Relaxed structures: Ca3Ir on amorphous Al2O3

The learned potential PET-MAD made the oxide and the electrode by melting and quenching. DFT then relaxed the atoms toward forces of 0.1 eV/Å.

A periodic stack of oxide and electrode (Al58Ca26Ir8O87), relaxed in r2SCAN:
179
Lattice="10.5 0 0 0 10.5 0 0 0 26.7283" pbc="T T T"
Al 3.164 9.347 0.1
O 8.935 2.597 0.177
O 0.876 6.748 0.344
Al 1.687 3.157 0.379
O 9.107 5.929 0.547
O 6.494 6.961 0.546
O 8.925 8.489 0.512
O 4.477 10.336 0.502
Al 8.61 10.324 0.623
O 3.393 2.642 0.735
Al 4.734 1.462 0.923
O 1.12 1.482 1.178
O 0.222 4.003 1.183
Al 5.19 5.964 1.205
O 2.102 9.056 1.398
Al 7.57 7.956 1.508
O 3.564 6.47 1.567
Al 0.036 5.72 1.702
Al 9.388 2.632 1.91
O 7.272 9.625 1.902
O 9.28 0.806 1.965
O 5.741 1.406 2.4
O 7.9 3.458 2.579
O 5.845 5.116 2.562
Al 0.466 0.836 2.745
O 1.188 6.237 2.978
O 7.41 7.108 3.047
Al 2.022 9.341 3.045
Al 7.706 5.231 3.108
Al 6.581 0.038 3.183
Al 2.869 6.535 3.167
O 9.449 5.549 3.266
O 10.45 2.424 3.445
Al 6.558 2.618 3.422
O 2.256 0.548 3.534
O 0.272 9.615 3.459
O 2.836 8.101 4.014
Al 5.224 4.998 4.239
O 3.395 5.187 4.176
O 5.139 3.205 4.345
O 7.271 1.245 4.365
Al 0.149 6.108 4.436
O 5.925 9.371 4.364
Al 6.695 7.73 4.542
O 7.083 4.746 4.717
O 5.327 6.651 4.995
Al 0.107 2.957 5.096
Al 10.439 9.301 5.172
Al 2.414 0.786 5.27
O 0.802 4.672 5.369
O 0.477 7.583 5.372
O 4.164 0.949 5.741
Al 2.59 4.879 5.765
O 7.8 7.677 5.818
Al 2.384 8.143 5.795
O 1.318 1.983 5.878
O 9.011 2.846 5.944
O 1.622 9.77 5.939
O 9.421 10.492 5.889
Al 8.031 1.088 6.018
Al 4.801 2.637 5.983
Al 5.253 10.011 5.953
Al 7.656 4.033 6.212
O 4.13 8.719 6.424
O 2.892 6.52 6.457
O 3.614 3.766 6.637
Al 4.631 7.022 6.614
O 6.438 2.813 6.677
O 6.727 10.481 6.838
O 8.205 5.281 7.291
Al 7.531 6.946 7.375
Ca 0.373 0.697 7.717
O 5.787 6.626 7.809
Ca 9.983 4.263 8.232
O 7.954 8.214 8.516
Al 7.599 9.979 8.458
Ca 6.404 2.333 8.934
Ca 3.118 3.452 9.139
Ir 8.918 1.139 9.603
Ca 5.604 6.178 10.123
Ir 0.477 2.55 10.2
Ca 9.328 8.406 10.266
Ca 2.884 0.395 10.597
Ca 1.099 5.47 11.2
Ir 5.179 3.332 11.284
Ca 8.313 3.748 11.275
Ca 6.601 0.427 11.707
Ir 1.952 2.831 12.218
Ca 10.3 0.747 12.325
Ir 4.089 1.632 12.861
Ca 3.71 4.923 13.362
Ca 3.973 8.914 13.366
Ca 7.44 7.076 13.525
Ca 6.53 3.089 14.157
Ca 0.636 7.701 14.199
Ca 0.039 3.917 14.386
Ir 5.199 0.803 14.947
Ca 2.201 1.172 15.137
Ca 8.078 0.01 15.341
Ir 3.091 7.051 15.419
Ir 4.015 3.199 15.615
Ca 5.136 8.89 16.392
Ca 5.364 5.466 16.586
Ca 2.145 4.946 17.15
Ca 8.802 6.681 17.377
Ca 1.761 8.407 17.43
Ca 4.797 1.81 17.802
O 7.297 5.135 17.908
Ca 8.151 3.101 18.057
O 4.753 5.724 18.817
O 2.032 6.696 18.993
Al 6.433 5.487 19.409
O 9.782 7.573 19.371
O 6.352 1.943 19.532
Al 3.561 6.374 19.858
O 6.967 7.17 19.896
Al 0.72 6.942 20.164
Al 8.484 8.011 20.475
O 7.58 9.543 20.471
Al 6.779 0.6 20.62
Al 9.543 4.165 20.778
O 4.246 7.707 20.832
Al 6.282 3.339 20.926
Al 5.909 8.398 20.917
O 0.313 5.417 21.044
O 5.32 10.163 21.196
O 2.964 5.621 21.374
O 1.397 7.947 21.452
O 7.278 1.875 21.804
O 4.596 2.3 22.04
O 9.171 7.718 22.118
Al 1.542 5.174 22.315
Al 3.04 7.321 22.269
O 9.551 3.575 22.445
O 6.571 7.612 22.376
Al 4.465 0.459 22.483
O 6.135 4.261 22.618
O 2.783 0.909 23.006
Al 8.459 2.362 23.012
O 1.676 3.554 22.994
Al 5.983 6 23.011
Al 0.266 7.766 23.007
Al 3.148 2.651 23.127
O 3.392 8.899 23.308
O 1.563 6.558 23.417
O 4.37 6.553 23.477
O 0.511 9.507 23.521
Al 5.724 2.662 23.562
Al 8.009 7.823 23.563
O 9.802 1.482 23.76
O 5.508 0.766 23.865
O 8.029 9.639 23.942
Al 2.139 10.021 23.852
Al 0.274 3.074 24.105
O 7.323 2.53 24.327
Al 9.621 10.307 24.321
O 4.2 3.203 24.42
O 7.136 6.377 24.351
Al 4.368 7.952 24.53
O 9.619 7.57 24.586
Al 6.559 10.236 24.875
O 10.148 4.413 24.969
O 5.768 8.735 25.036
O 1.245 2.322 25.49
O 2.203 10.237 25.591
Al 6.715 5.792 25.914
O 3.326 7.753 25.947
O 9.975 10.445 26.042
Al 7.324 2.465 26.122
O 7.373 0.556 26.228
Al 4.18 3.672 26.158
O 7.5 4.32 26.155
Al 0.968 0.782 26.325
O 5.043 5.243 26.328
Al 9.86 7.295 26.303
Al 9.257 4.306 26.405
O 2.55 4.634 26.376
O 5.621 2.541 26.561
Al 2.542 6.351 26.72

A periodic stack of oxide and electrode (Al58Ca26Ir8O87), relaxed in r2SCAN:
179
Lattice="10.5 0 0 0 10.5 0 0 0 26.5743" pbc="T T T"
O 9.985 0.568 0.019
O 5.115 0.655 0.071
O 2.608 1.582 0.202
O 7.447 2.267 0.328
O 2.342 9.637 0.511
O 6.925 7.284 0.596
Al 2.256 7.686 0.837
Al 8.405 0.845 0.855
Al 0.444 9.749 0.882
O 0.348 2.972 1.004
O 4.123 7.698 1.131
O 5.378 3.394 1.153
Al 7.138 3.922 1.306
Al 1.529 4.467 1.331
Al 2.617 0.64 1.662
O 0.649 8.125 1.683
O 2.15 6.161 1.821
O 10.491 5.029 2.188
Al 7.314 7.017 2.348
O 1.04 0.292 2.359
Al 9.843 3.391 2.4
O 6.789 5.358 2.427
O 8.805 0.419 2.461
O 2.808 3.948 2.482
Al 4.355 3.16 2.563
O 8.113 3.367 2.655
Al 0.172 6.729 2.678
O 3.837 1.41 2.819
Al 4.468 7.917 2.845
O 8.921 7.127 3.141
O 6.203 8.205 3.144
Al 10.183 0.621 3.503
Al 2.638 5.433 3.549
O 3.753 9.302 3.73
O 10.246 2.427 3.849
O 4.085 6.495 3.864
O 5.296 3.734 3.99
Al 7.179 4.369 4.016
O 1.224 6.444 4.127
Al 4.295 0.493 4.244
O 6.02 0.29 4.746
Al 6.433 9.057 4.741
O 8.971 4.926 4.75
O 6.848 6.034 4.924
Al 8.549 6.713 4.91
O 10.186 10.191 4.942
O 2.698 4.147 4.966
Al 9.345 3.238 5.174
O 7.597 2.863 5.257
Al 5.215 6.483 5.306
O 7.911 8.481 5.357
Al 4.356 3.822 5.564
Al 3.451 8.984 5.563
O 5.112 8.234 5.714
O 3.388 0.246 5.77
Al 1.097 6.853 5.813
Al 6.579 1.61 5.961
O 9.917 7.33 6.02
Al 9.424 9.134 6.04
O 4.934 2.281 6.201
Al 1.586 3.802 6.342
O 2.344 7.948 6.318
O 4.646 5.316 6.432
O 10.424 3.276 6.504
O 1.356 5.483 6.843
Al 3.653 1.371 7.281
O 2.605 2.831 7.368
O 7.214 0.984 7.454
O 9.396 9.649 7.702
Ca 9.756 5.127 7.785
Ca 3.221 6.359 7.971
Al 8.676 0.598 8.435
Ca 5.875 1.198 9.525
Ca 10.217 8.433 9.492
Ca 2.036 3.228 9.7
Ir 0.465 5.724 10.198
Ir 2.808 6.253 10.629
Ca 8.781 4.01 11.197
Ca 6.492 7.607 11.28
Ca 2.964 9.283 11.438
Ir 9.286 6.923 11.708
Ca 4.794 4.387 12.224
Ir 3.934 6.97 12.638
Ca 9.421 9.724 12.84
Ca 1.161 5.493 12.863
Ca 5.683 0.969 13.57
Ca 2.037 1.872 13.791
Ca 8.397 6.393 14.3
Ir 3.395 5.865 14.738
Ca 9.024 2.453 14.944
Ca 1.496 8.169 15.014
Ca 4.943 8.46 15.087
Ir 0.281 0.261 15.305
Ir 2.929 10.495 15.854
Ca 5.538 4.78 16.085
Ca 1.65 4.586 16.36
Ca 8.43 9.784 16.534
Ir 3.442 6.868 17.036
Ca 4.934 1.334 17.223
Al 2.961 9.056 17.835
Ca 1.204 1.135 17.896
Ca 8.899 4.473 18.134
Ca 6.18 7.75 18.536
Ca 10.438 7.691 18.59
O 8.422 8.83 18.617
O 1.742 9.592 19.114
O 4.869 1.519 19.504
Ca 3.115 5.877 19.57
O 7.642 0.827 19.675
O 2.188 2.25 19.829
O 9.915 3.244 19.785
O 10.094 0.57 19.976
Al 8.684 9.795 20.032
O 5.646 9.37 20.168
Al 8.936 1.881 20.262
Al 6.026 0.56 20.352
Al 3.814 2.461 20.47
Al 0.859 9.985 20.525
Al 0.982 3.197 20.636
O 4.346 4.19 20.555
O 5.232 6.713 20.552
O 10.2 8.645 20.776
Al 8.935 5.901 20.976
O 7.402 4.699 21.21
Al 5.71 5.148 21.162
Al 4.928 8.274 21.287
O 1.867 4.554 21.407
O 8.26 9.82 21.788
O 6.106 1.105 22.019
O 8.474 2.154 21.966
O 8.247 7.119 22.129
O 3.387 8.506 22.172
O 1.245 10.326 22.226
O 0.685 2.538 22.293
O 3.854 2.485 22.325
Al 3.456 4.241 22.374
O 9.749 4.82 22.364
Al 9.38 8.499 22.434
Al 8.287 3.808 22.457
O 5.074 5.009 22.848
Al 7.779 0.69 22.862
O 5.729 8.425 22.863
Al 1.872 8.854 22.99
Al 0.774 4.167 23.092
Al 0.509 1.114 23.283
O 0.43 7.881 23.304
Al 5.13 1.656 23.438
Al 7.171 7.642 23.443
O 9.436 0.505 23.826
O 2.394 4.769 23.758
Al 4.321 9.076 23.838
O 4.163 0.356 24.149
O 7.673 4.045 24.068
O 8.443 8.634 24.146
O 6.711 0.729 24.307
Al 5.88 4.768 24.436
O 2.623 9.097 24.537
O 1.503 1.262 24.699
O 0.03 3.514 24.734
O 6.811 6.414 24.665
O 5.308 3.029 24.787
Al 0.346 7.369 25.037
Al 9.059 4.339 25.194
O 9.58 6.136 25.252
O 5.294 8.683 25.343
Al 9.175 9.935 25.279
Al 2.844 5.372 25.358
Al 2.818 0.244 25.462
O 4.584 5.743 25.573
Al 6.184 10.207 25.67
O 1.887 6.837 25.799
O 10.41 8.8 25.906
Al 1.189 2.527 26.026
Al 7.997 6.509 26.004
O 2.142 4.121 26.301
Al 5.698 2.257 26.385
Al 5.261 7.244 26.369
O 7.749 9.997 26.42
O 7.991 4.802 26.572

A periodic stack of oxide and electrode (Al58Ca26Ir8O87), relaxed in r2SCAN:
179
Lattice="10.5 0 0 0 10.5 0 0 0 27.0508" pbc="T T T"
O 8.397 8.451 0.167
O 0.707 0.801 0.375
O 6.156 0.141 0.452
O 8.365 1.987 0.592
O 5.811 7.531 0.577
Al 6.57 5.989 0.827
Al 6.742 8.98 0.822
Al 9.514 7.278 0.944
Al 2.225 1.494 1.345
Al 9.916 1.575 1.286
Al 3.527 6.111 1.349
O 5.072 5.098 1.459
Al 2.063 8.807 1.555
O 8.097 6.426 1.828
Al 7.237 1.004 1.863
O 0.563 7.75 1.866
O 3.244 2.831 2.039
Al 4.922 3.454 2.33
O 3.341 7.716 2.292
O 2.412 10.421 2.291
O 6.158 2.279 2.377
O 2.285 5.303 2.417
O 7.141 9.655 2.44
O 0.757 2.178 2.472
O 9.008 0.964 2.709
Al 1.145 6.492 3.118
Al 2.504 3.681 3.453
O 10.133 5.672 3.475
Al 8.387 6.011 3.495
Al 10.271 1.417 3.824
O 4.293 4.129 3.922
Al 2.459 0.281 4.026
Al 3.776 7.867 4.108
Al 7.145 9.027 4.083
O 5.657 8.06 4.341
O 8.104 4.45 4.351
O 8.227 7.527 4.414
O 2.918 1.917 4.475
O 1.854 7.4 4.465
O 0.751 0.121 4.619
O 3.505 9.561 4.734
O 1.437 4.358 4.791
Al 10.02 4.481 4.841
O 10.028 2.647 5.018
O 7.456 10.334 5.194
Al 4.5 4.951 5.449
O 4.059 6.633 5.462
O 5.879 2.381 5.733
Al 7.151 3.774 5.72
Al 4.08 2.191 5.788
Al 5.725 7.292 6.003
O 6.127 5.236 6.06
Al 8.81 7.225 6.111
O 9.527 5.59 6.225
Al 1.425 7.42 6.205
O 10.264 8.232 6.234
Al 0.442 9.872 6.237
Al 7.047 1.055 6.338
O 3.564 3.8 6.466
Al 1.871 4.359 6.526
Al 3.67 9.664 6.535
O 8.143 2.525 6.714
Al 9.95 2.275 6.781
O 1.998 9.074 6.838
O 3.828 0.861 6.91
O 7.275 7.665 6.911
O 4.987 8.634 7.047
O 1.69 5.995 7.168
O 10.411 0.653 7.269
O 0.637 3.432 7.361
O 6.695 0.298 7.903
Al 6.49 8.946 8.171
Ca 10.405 5.217 8.551
Ca 4.792 1.363 8.968
Ca 1.206 0.191 9.381
Ca 6.86 5.879 9.547
Ca 7.928 1.217 9.873
Ca 3.187 7.2 10.347
Ir 3.402 0.161 11.293
Ir 6.314 3.477 11.253
Ca 9.938 7.919 11.352
Ca 5.928 8.808 11.44
Ca 3.341 3.496 11.536
Ir 5.446 1.311 11.77
Ir 5.589 5.744 11.993
Ir 1.992 8.883 12.184
Ca 8.922 3.868 12.384
Ca 0.598 0.832 12.764
Ca 7.585 0.506 13.671
Ca 3.752 6.88 13.764
Ca 3.665 0.413 14.231
Ca 5.843 3.732 14.216
Ca 7.588 6.665 14.286
Ca 0.951 8.573 14.861
Ca 1.193 3.948 15.003
Ir 9.321 2.3 15.064
Ir 0.926 0.974 15.677
Ir 8.152 4.278 16.043
Ca 9.318 10.197 16.835
Ca 5.908 8.648 16.903
Ca 6.885 1.896 17.037
Ca 9.476 6.402 17.578
Ca 2.625 10.418 17.713
Ca 10.208 2.752 17.821
Ca 2.721 6.282 17.824
Ca 6.19 5.037 18.032
O 8.606 1.293 18.738
Al 7.971 9.919 19.524
O 6.338 3.116 19.567
O 9.444 6.442 19.941
Al 7.764 2.162 20.015
O 9.788 9.518 19.991
O 2.183 9.66 19.964
O 2.844 6.53 20.142
O 6.652 5.922 20.188
O 4.31 1.249 20.353
O 0.94 1.754 20.507
O 4.927 8.73 20.479
O 7.04 0.616 20.637
Al 8.268 5.269 20.571
Al 3.13 8.267 20.551
Al 0.693 10.372 20.59
Al 5.008 2.914 20.662
O 8.903 3.454 20.686
O 3.296 3.589 20.666
Al 6.265 7.525 20.838
Al 2.708 1.867 20.893
Al 9.431 7.959 20.85
O 7.731 8.487 20.886
Al 5.411 10.435 20.965
Al 2.612 5.165 21.261
Al 0.033 3.122 21.434
O 0.846 4.769 21.689
O 8.464 5.693 22.337
O 0.005 7.582 22.313
O 2.856 8.111 22.321
O 0.652 10.128 22.32
O 5.257 2.815 22.422
O 2.777 1.415 22.597
O 5.873 7.269 22.589
Al 10.243 5.871 22.705
O 5.167 10.426 22.693
O 3.665 5.438 22.759
O 0.125 2.472 23.057
Al 4.136 7.155 23.15
Al 1.298 8.595 23.266
Al 1.278 0.891 23.427
Al 4.404 1.462 23.447
Al 4.779 4.166 23.54
Al 7.138 6.28 23.489
O 6.108 5.064 24.1
O 10.432 5.213 24.33
Al 5.475 9.565 24.265
O 1.907 9.903 24.402
O 3.827 2.98 24.455
O 1.686 7.25 24.624
O 4.326 8.146 24.649
Al 0.138 3.298 24.692
O 8.271 6.848 24.771
O 7.051 9.265 24.792
O 4.762 0.525 24.975
O 1.18 1.694 25.073
O 10.034 9.428 25.309
Al 8.507 8.613 25.399
O 9.055 3.538 25.48
Al 2.617 2.663 25.668
Al 8.942 5.398 25.655
Al 1.239 5.856 25.744
Al 2.901 7.981 25.728
O 1.537 4.063 25.768
Al 0.956 10.254 25.926
O 6.028 2.67 26.296
Al 5.132 1.239 26.543
Al 7.628 3.175 26.535
O 10.195 6.195 26.724
O 7.545 4.98 26.791
O 2.771 6.465 26.787
O 3.322 1.613 26.914
O 2.157 9.124 26.873

A periodic stack of oxide and electrode (Al58Ca26Ir8O87), relaxed in r2SCAN:
179
Lattice="10.5 0 0 0 10.5 0 0 0 26.4742" pbc="T T T"
O 8.159 2.947 0.168
O 8.269 0.267 0.254
O 5.444 2.979 0.386
Al 5.174 4.888 0.539
O 6.021 6.471 0.505
Al 7.816 6.822 0.633
O 3.388 4.975 0.858
O 0.893 6.019 1.047
Al 2.3 7.317 0.989
O 3.959 8.331 1.08
O 4.629 0.529 1.158
Al 3.076 9.947 1.17
Al 0.793 1.806 1.41
Al 6.878 2.925 1.395
O 1.564 8.911 1.465
O 7.289 8.266 1.694
O 1.583 3.235 1.82
Al 5.538 7.909 1.869
Al 8.54 0.504 1.97
O 2.19 0.825 2.036
O 6.369 4.435 2.101
Al 2.2 4.841 2.313
O 8.449 6.223 2.314
O 7.033 1.428 2.359
Al 10.224 5.96 2.442
O 9.955 1.481 2.533
O 2.645 6.624 2.642
O 9.292 9.605 2.628
Al 5.444 0.632 2.734
Al 0.498 9.017 2.844
Al 8.526 7.987 3.032
Al 2.734 2.194 3.162
O 10.291 7.507 3.219
O 5.579 9.442 3.171
O 5.261 6.761 3.288
O 3.295 3.862 3.402
O 0.734 5.059 3.556
Al 6.402 5.386 3.608
O 4.347 1.481 3.846
Al 3.618 7.029 4.015
Al 0.098 0.922 4.163
O 0.9 9.827 4.341
O 1.48 1.99 4.476
O 7.863 8.345 4.62
Al 6.451 9.346 4.725
O 5.599 4.248 4.761
O 3.167 8.514 4.806
Al 3.903 4.231 4.987
O 7.401 5.795 5.007
O 6.607 0.557 5.109
Al 1.208 5.642 5.18
O 3.049 5.759 5.176
O 9.405 1.02 5.394
Al 4.977 1.423 5.593
O 0.731 7.156 5.847
Al 1.518 8.747 5.818
O 8.338 3.391 5.928
O 5.721 8.334 5.989
Al 7.763 1.657 6.135
Al 1.648 2.702 6.089
Al 7.452 7.22 6.093
O 3.416 2.994 6.156
O 0.716 4.236 6.202
Al 6.773 4.338 6.192
Al 4.099 8.986 6.296
O 4.14 0.229 6.541
O 6.093 2.44 6.579
Al 10.056 0.634 7.035
Al 9.469 4.303 7.004
O 0.383 9.605 7.042
O 2.73 8.572 7.273
O 0.956 1.742 7.38
O 8.479 1.062 7.692
Ca 10.226 7.579 7.833
Ca 4.724 2.977 8.335
Ca 2.327 10.448 8.447
Ca 7.508 5.826 9.069
Ca 1.171 3.365 9.337
Ca 8.312 1.942 9.693
Ca 3.044 6.796 10.382
Ca 5.543 10.052 10.658
Ir 3.312 1.838 10.855
Ir 2.85 9.962 11.348
Ca 10.03 9.112 11.626
Ca 5.514 3.649 11.77
Ir 2.632 4.043 11.776
Ca 10.39 5.22 12.287
Ca 0.908 1.619 12.507
Ca 6.652 7.1 12.52
Ir 4.028 8.204 12.653
Ir 3.807 5.774 13.122
Ca 4.193 0.697 13.761
Ca 7.936 1.416 14.107
Ir 10.258 10.304 14.211
Ca 1.721 8.247 14.396
Ca 2.297 3.65 14.889
Ca 5.809 4.76 15.17
Ir 1.872 0.692 15.259
Ca 5.113 8.346 15.526
Ca 8.509 8.751 15.686
Ca 9.519 5.385 16.406
Ir 6.624 0.336 16.463
Ca 10.178 0.921 16.936
Ca 3.843 0.527 17.309
Ca 6.642 2.757 18.182
O 9.637 6.028 18.59
Al 9.898 7.859 18.704
Ca 6.928 6.487 18.881
Ca 7.311 10.155 19.209
O 0.031 0.681 19.304
O 3.003 0.086 19.698
O 0.965 8.353 19.712
O 7.674 4.438 19.763
Al 1.297 10.114 19.836
Al 9.344 4.943 19.927
O 8.555 8.125 19.895
Al 4.123 1.591 20.026
O 7.946 1.905 20.116
O 10.384 3.439 20.1
Al 9.667 1.806 20.308
O 5.41 3.05 20.414
O 2.863 3.021 20.587
O 1.281 5.741 20.625
Al 1.432 3.986 20.791
O 6.159 7.523 20.763
Al 1.934 7.353 20.851
Al 7.057 3.278 21.08
O 3.488 8.188 21.11
O 3.977 5.633 21.185
Al 4.204 3.973 21.279
Al 7.65 8.19 21.41
O 9.351 5.672 21.551
Al 3.3 9.892 21.642
O 1.521 10.226 21.637
Al 4.787 7.052 21.699
O 7.484 9.883 21.685
O 4.326 0.84 21.796
O 9.704 1.182 22.025
O 6.938 4.611 22.345
Al 0.402 5.857 22.419
O 6.875 2.013 22.549
O 1.052 4.176 22.517
Al 8.044 0.714 22.593
O 1.31 7.389 22.614
Al 0.588 0.486 22.876
Al 5.189 1.818 23.004
O 4.594 3.493 22.957
Al 8.273 5.664 22.98
O 7.827 7.394 22.989
O 5.305 6.667 23.417
O 3.354 9.208 23.453
Al 5.598 4.859 23.722
O 1.293 1.839 23.781
Al 0.576 3.453 24.017
O 9.957 5.714 23.988
Al 1.776 8.397 24.053
O 8.38 0.389 24.334
O 0.865 9.93 24.274
Al 6.684 7.393 24.402
O 4.98 1.041 24.607
O 9.419 3.083 24.565
O 7.238 5.307 24.635
Al 4.407 9.828 24.702
O 6.007 9.084 24.838
O 4.587 4.705 25.221
Al 1.706 0.901 25.255
O 1.353 4.477 25.258
Al 8.487 4.321 25.502
O 1.64 7.337 25.513
Al 7.67 9.646 25.479
Al 9.018 1.582 25.635
O 7.994 7.908 25.627
Al 0.361 5.974 25.71
Al 2.985 4.12 25.808
O 3.019 10.266 25.841
O 2.894 2.33 25.861
Al 4.478 1.661 26.247
O 0.261 1.346 26.275
O 9.163 5.64 26.427

A periodic stack of oxide and electrode (Al58Ca26Ir8O87), relaxed in r2SCAN:
179
Lattice="10.5 0 0 0 10.5 0 0 0 25.8841" pbc="T T T"
Al 6.953 3.64 0.004
O 10.077 9.886 0.066
O 7.583 8.122 0.223
Al 9.953 3.083 0.539
O 2 5.625 0.634
O 6.98 5.373 0.838
Al 0.352 6.067 0.826
O 1.255 2.942 1.227
O 4.422 1.35 1.347
O 9.169 1.648 1.418
O 4.185 4.248 1.371
O 9.932 4.669 1.518
O 2.821 9.328 1.479
Al 10.026 0.081 1.72
O 6.635 2.97 1.658
O 6.758 10.423 1.687
Al 4.987 10.096 1.785
Al 7.358 8.709 1.924
Al 7.502 1.478 2.019
O 0.417 7.421 2.032
Al 2.888 5.226 2.076
O 5.55 8.348 2.104
Al 4.962 2.873 2.218
O 0.993 0.724 2.39
Al 1.994 8.079 2.487
O 9.057 9.307 2.521
Al 7.078 5.563 2.602
O 3.201 6.859 2.788
O 7.881 7.153 2.78
Al 1.394 2.595 2.962
Al 2.543 0.117 3.061
Al 9.671 4.422 3.265
Al 9.534 7.615 3.284
Al 4.826 7.329 3.366
O 4.308 10.366 3.422
O 7.956 4.288 3.49
O 2.177 4.369 3.469
O 5.589 5.748 3.529
O 7.557 1.52 3.779
O 1.737 9.194 3.846
O 2.571 1.703 3.925
O 10.435 2.982 3.944
O 5.38 3.107 3.928
O 9.952 5.939 3.971
Al 7.181 3.116 4.61
O 4.852 8.279 4.847
O 9.855 0.35 5.036
Al 4.973 4.509 5.005
O 9.97 8.091 4.986
Al 0.519 9.477 5.141
Al 4.916 10.057 5.082
Al 8.035 0.581 5.248
Al 2.4 4.906 5.266
Al 10.216 2.061 5.507
O 3.886 5.912 5.464
Al 2.852 1.933 5.666
Al 10.133 6.388 5.677
O 6.548 10.302 5.68
O 3.503 3.559 5.758
O 8.444 2.335 5.915
O 6.529 4.301 5.861
O 3.685 0.414 6.113
O 1.117 5.631 6.102
Al 4.614 7.294 6.3
O 1.227 2.148 6.378
O 1.329 9.459 6.631
O 8.9 6.099 6.852
O 6.112 6.835 7.052
Al 7.244 5.462 7.165
O 3.889 8.438 7.386
Al 2.81 9.911 7.533
Ca 7.769 2.501 8.221
Ca 6.706 8.797 8.171
Ca 10.336 9.233 8.274
Ca 1.377 2.268 8.792
Ca 9.665 5.86 9.21
Ca 3.376 7.687 9.456
Ir 2.01 10.169 9.918
Ca 4.675 0.682 10.194
Ca 6.336 5.657 10.363
Ir 8.426 8.132 10.717
Ca 9.56 0.332 10.928
Ir 0.61 8.277 10.86
Ir 5.946 8.403 10.953
Ca 1.804 5.517 11.941
Ir 9.701 6.508 12.282
Ca 8.922 3.739 12.491
Ca 3.438 8.839 12.62
Ca 2.231 1.551 12.887
Ca 6.554 10.415 12.93
Ca 7.13 6.907 13.485
Ca 10.438 8.849 13.8
Ir 4.204 0.283 14.652
Ca 5.821 3.009 14.789
Ca 10.437 5.576 15.007
Ir 1.798 10.364 15.344
Ca 9.807 1.565 15.498
Ir 8.375 3.911 16.028
Ca 3.566 8.152 16.054
Ca 6.343 10.435 16.504
Ca 2.72 2.084 16.677
Ca 6.876 5.884 17.181
Al 7.557 3.02 18.059
Ca 0.528 9.297 18.348
Ca 10.417 4.694 18.375
Al 5.457 8.378 18.629
O 2.718 2.802 18.772
Al 3.233 6.551 18.992
O 6.62 4.292 19.143
Ca 4.783 3.001 19.315
O 6.852 9.534 19.344
O 8.114 1.85 19.397
O 1.553 6.792 19.536
O 6.642 7.015 19.453
O 0.145 3.014 19.846
O 4.081 8.132 19.768
O 9.586 8.117 19.788
Al 7.871 8.208 20.012
O 0.344 0.414 20.11
Al 7.037 0.625 20.139
Al 1.854 2.756 20.233
O 4.158 5.357 20.172
Al 5.955 5.535 20.166
Al 9.568 1.615 20.484
O 9.814 5.419 20.493
O 5.514 1.27 20.632
Al 0.163 6.938 20.604
O 8.366 0.257 21.299
O 2.582 1.463 21.329
Al 3.448 8.446 21.346
O 1.817 4.171 21.414
O 1.751 8.931 21.434
Al 1.377 0.17 21.474
Al 10.465 4.127 21.497
O 7.612 8.16 21.776
Al 4.309 1.375 21.909
Al 3.338 4.986 21.934
O 9.909 2.477 22.04
O 4.512 3.412 21.995
O 6.267 5.505 21.951
O 3.359 6.896 22.172
O 4.141 9.873 22.16
O 0.213 7.045 22.462
Al 8.311 9.633 22.644
Al 6.662 7.05 22.737
Al 5.974 3.924 22.88
O 7.349 2.839 22.97
Al 0.963 8.556 23.076
O 0.738 10.382 23.103
O 9.783 4.63 23.166
O 5.05 1.213 23.536
O 5.327 7.91 23.527
Al 9.152 2.951 23.616
Al 5.161 9.739 23.608
O 6.892 10.055 23.579
Al 9.529 6.277 23.653
O 9.437 8.75 23.699
O 3.352 5.185 23.811
Al 7.083 1.307 23.887
O 8.876 1.077 24.029
Al 3.739 6.957 23.966
O 7.693 6.491 24.053
O 2.364 8.296 24.367
Al 0.024 0.592 24.572
O 5.775 4.235 24.643
O 0.306 2.432 24.87
O 3.51 2.82 25.176
O 1.85 0.544 25.348
O 8.616 3.537 25.33
Al 4.118 4.629 25.337
O 10.047 6.826 25.326
O 4.477 10.052 25.341
Al 4.728 1.474 25.355
O 6.479 1.833 25.448
Al 9.183 8.435 25.404
O 4.744 6.468 25.483
Al 1.932 2.277 25.63
Al 6.569 6.654 25.566
Al 2.758 9.579 25.581
